Relaxed structures: Pm-3m ThRh3(111) on P42/mnm MoO2(101)

2 cells of ThRh3(111) on 2 of MoO2(101), with [10-1] along [10-1]; the film is strained by −2.1% and −3.2% in the plane and +2.3% along its normal. The learned potential PET-MAD placed the film on the substrate, for up to three pairs of terminations. DFT then relaxed up to 6 Å on each side of the interface, with the rest of the substrate held and the rest of the film rigid, and the same atoms of each slab alone.

The interface (20 Mo, 40 O, 30 Rh and 10 Th atoms), relaxed in r2SCAN+rVV10:
100
Lattice="0 5.6079 0 -9.8239 0 0 0 0 35.84" pbc="T T F"
O -8.702 1.42 6.642
O -3.791 1.42 6.642
O -8.486 4.228 6.644
O -3.574 4.228 6.644
Mo -7.523 2.648 7.38
Mo -2.611 2.648 7.38
Mo -9.663 5.453 7.381
Mo -4.751 5.453 7.381
O -6.268 1.129 7.841
O -1.356 1.129 7.841
O -6.011 3.932 7.84
O -1.099 3.932 7.84
O -8.743 0.258 8.994
O -3.831 0.258 8.994
O -8.448 3.062 8.991
O -3.536 3.062 8.991
Mo -7.304 1.494 9.554
Mo -2.392 1.494 9.554
Mo -4.974 4.297 9.551
Mo -0.062 4.297 9.551
O -5.9 2.633 10.311
O -0.988 2.633 10.311
O -6.377 5.438 10.312
O -1.465 5.438 10.312
O -8.349 1.468 11.341
O -3.437 1.468 11.341
O -8.839 4.268 11.342
O -3.927 4.268 11.342
Mo -4.912 2.611 12.086
Mo 0 2.611 12.086
Mo -7.368 5.415 12.086
Mo -2.456 5.415 12.086
O -5.986 1.039 12.642
O -1.373 3.847 12.634
O -1.072 1.043 12.658
O -6.294 3.845 12.66
O -8.432 0.218 13.718
O -3.526 0.218 13.717
O -8.756 3.027 13.717
O -3.837 3.018 13.708
Mo -4.977 1.475 14.29
Mo -0.043 1.471 14.298
Mo -7.323 4.26 14.31
Mo -2.394 4.271 14.272
O -6.396 2.588 15
O -1.466 2.612 14.998
O -5.897 5.41 15.018
O -0.957 5.401 15.018
O -3.425 4.192 16.044
O -8.811 1.379 16.093
O -3.945 1.398 16.082
O -8.378 4.171 16.119
Mo -2.597 2.555 16.926
Mo -9.739 5.292 16.933
Mo -4.775 5.305 16.901
Mo -7.452 2.423 17.039
O -1.344 1.099 17.289
O -6.038 3.828 17.281
O -1.155 3.893 17.332
O -6.221 1.01 17.391
Rh -3.837 0.004 19.071
Rh -3.61 2.735 19.086
Rh -8.633 0.075 19.168
Rh -8.59 2.906 19.215
Rh -6.073 1.483 19.432
Rh -1.132 4.176 19.376
Th -1.224 1.349 19.579
Th -6.221 4.252 19.563
Rh -2.999 1.432 21.83
Th -7.896 1.457 21.8
Th -3 4.234 21.759
Rh -7.919 4.267 21.844
Rh -5.421 0.065 21.884
Rh -5.43 2.838 21.883
Rh -0.531 2.853 21.879
Rh -0.527 5.607 21.904
Rh -7.054 0.039 24.263
Rh -2.144 0.04 24.267
Rh -9.513 1.449 24.269
Th -4.601 1.446 24.267
Rh -7.056 2.844 24.267
Rh -2.142 2.843 24.263
Th -9.512 4.25 24.267
Rh -4.601 4.253 24.269
Rh -3.771 0.025 26.644
Rh -6.258 1.444 26.646
Rh -8.683 2.829 26.644
Rh -1.346 4.248 26.646
Rh -8.686 0.058 26.653
Th -1.326 1.445 26.656
Rh -3.774 2.862 26.653
Th -6.238 4.249 26.656
Rh -0.479 0.019 28.951
Rh -5.39 0.063 28.953
Rh -2.977 1.444 28.958
Rh -5.391 2.822 28.951
Rh -0.478 2.867 28.953
Rh -7.889 4.248 28.958
Th -7.857 1.443 29.212
Th -2.946 4.247 29.212

The strained slab of Pm-3m ThRh3(111) alone (30 Rh and 10 Th atoms), relaxed in r2SCAN+rVV10:
40
Lattice="0 5.6079 0 -9.8239 0 0 0 0 23.04" pbc="T T F"
Th -1.299 1.415 6.574
Th -6.211 4.219 6.574
Rh -8.669 0.004 6.813
Rh -3.757 0.022 6.812
Rh -6.182 1.415 6.816
Rh -8.669 2.826 6.812
Rh -3.758 2.808 6.813
Rh -1.27 4.219 6.816
Rh -0.475 0.036 9.121
Th -7.829 1.416 9.117
Rh -2.911 1.416 9.118
Rh -5.387 2.84 9.121
Rh -0.473 2.797 9.119
Rh -7.823 4.22 9.118
Th -2.917 4.22 9.117
Rh -5.385 5.601 9.119
Rh -7.01 0.012 11.517
Rh -2.099 0.013 11.521
Rh -9.468 1.422 11.523
Th -4.556 1.419 11.521
Rh -7.011 2.817 11.521
Rh -2.098 2.816 11.517
Th -9.468 4.223 11.521
Rh -4.556 4.226 11.523
Rh -8.642 0.031 13.907
Rh -6.213 1.417 13.9
Th -1.281 1.418 13.91
Rh -8.638 2.802 13.898
Rh -3.73 2.835 13.907
Th -6.193 4.222 13.91
Rh -1.301 4.221 13.9
Rh -3.726 5.606 13.898
Rh -5.346 0.036 16.207
Rh -2.933 1.417 16.212
Rh -5.346 2.796 16.205
Rh -0.434 2.84 16.207
Rh -7.845 4.221 16.212
Rh -0.435 5.599 16.205
Th -7.813 1.416 16.466
Th -2.901 4.22 16.466
